Relaxed surfaces of Cd4S8SbNa3 (P-43m)

Miller indices refer to the conventional cell with roughly a = 7.8 Å. A slab's termination, or an adsorbate's site, needn't be the most stable one. Unless it was free, the lattice is the bulk crystal's, which may come from another functional.

A (100) slab (16 Cd, 12 Na, 32 S and 4 Sb atoms), relaxed in r2SCAN+rVV10 with the first 24 atoms held:
64
Lattice="7.7104 0 0 0 15.4208 0 0 0 30.2408" pbc="T T F"
S 5.188 2.522 12.455
S 2.522 5.188 12.455
S 5.188 10.233 12.455
S 2.522 12.898 12.455
Na 3.855 0 13.787
Na 0 3.855 13.787
Sb 3.855 3.855 13.787
Na 3.855 7.71 13.787
Na 0 11.566 13.787
Sb 3.855 11.566 13.787
S 2.522 2.522 15.12
S 5.188 5.188 15.12
S 2.522 10.233 15.12
S 5.188 12.898 15.12
S 6.272 1.439 16.204
S 1.439 6.272 16.204
S 6.272 9.149 16.204
S 1.439 13.982 16.204
Cd 1.09 1.09 16.553
Cd 6.62 6.62 16.553
Cd 1.09 8.8 16.553
Cd 6.62 14.331 16.553
Na 3.855 3.855 17.643
Na 3.855 11.566 17.643
S 4.359 2.539 8.245
S 1.456 6.302 8.231
S 6.255 9.119 8.231
S 3.351 12.882 8.245
Cd 6.653 6.622 8.517
Cd 1.058 8.799 8.517
S 5.821 1.071 8.64
S 1.889 14.349 8.64
Cd 2.612 1.354 9.439
Cd 5.098 14.067 9.439
Na 4.371 4.373 10.435
Na 3.34 11.048 10.435
Cd 1.182 6.542 10.779
Cd 6.529 8.879 10.779
Cd 6.747 1.182 11.003
S 6.304 6.283 11.023
S 1.407 9.137 11.023
Cd 0.964 14.239 11.003
S 1.457 1.358 11.578
S 6.253 14.063 11.578
Cd 6.685 1.32 18.849
Cd 1.186 6.507 18.821
Cd 6.524 8.914 18.821
Cd 1.025 14.101 18.849
S 1.508 1.227 19.04
S 6.092 6.446 18.999
S 1.618 8.975 18.999
S 6.202 14.193 19.04
Na 3.855 0 19.914
S 4.921 2.705 19.899
S 2.789 12.715 19.899
S 1.692 4.455 20.022
S 6.018 10.965 20.022
Na 3.855 7.71 20.797
Na 6.741 4.571 20.936
Na 0.969 10.85 20.936
Sb 3.372 3.686 21.647
Sb 4.339 11.735 21.647
S 4.576 5.54 22.366
S 3.134 9.881 22.366

A (100) slab (8 Cd, 6 Na, 16 S and 2 Sb atoms), relaxed in r2SCAN+rVV10 with the first 10 atoms held:
32
Lattice="7.7104 0 0 0 7.7104 0 0 0 29.1572" pbc="T T F"
Na 3.855 0 12.704
Na 0 3.855 12.704
Sb 3.855 3.855 12.704
S 5.188 2.522 14.037
S 2.522 5.188 14.037
S 1.439 1.439 15.12
S 6.272 6.272 15.12
Cd 6.62 1.09 15.469
Cd 1.09 6.62 15.469
Na 3.855 3.855 16.559
S 1.427 1.427 7.093
S 6.283 6.283 7.093
Cd 6.629 1.081 7.406
Cd 1.081 6.629 7.406
Na 3.855 3.855 9.355
Cd 1.145 1.145 9.648
Cd 6.566 6.566 9.648
S 6.252 1.458 9.874
S 1.458 6.252 9.874
S 2.441 2.441 11.386
S 5.269 5.269 11.386
Cd 1.162 1.162 17.694
Cd 6.548 6.548 17.694
S 6.279 1.432 17.922
S 1.432 6.279 17.922
S 2.366 2.366 19.489
S 5.345 5.345 19.489
Na 3.855 0 20.51
Na 0 3.855 20.51
Sb 3.855 3.855 20.659
S 5.3 2.41 21.697
S 2.41 5.3 21.697
